Relaxed surfaces of La3Si4 (Immm)

Miller indices refer to the conventional cell with roughly a = 4.0 Å, b = 4.5 Å, c = 18.3 Å. A slab's termination, or an adsorbate's site, needn't be the most stable one. Unless it was free, the lattice is the bulk crystal's, which may come from another functional.

A (001) slab (6 La and 8 Si atoms, net moment 0.1 μB), relaxed in r2SCAN:
14
Lattice="4.0104 0 0 0 4.5779 0 0 0 31.457" pbc="T T F"
La 2.005 0 7.907
Si 0 2.289 8.621
Si 2.005 2.289 9.971
La 0 0 11.16
Si 2.005 2.289 12.364
Si 0 2.289 13.752
La 2.005 0 14.46
La 0 2.289 16.997
Si 2.005 0 17.705
Si 0 0 19.094
La 2.005 2.289 20.297
Si 0 0 21.486
Si 2.005 0 22.836
La 0 2.289 23.55
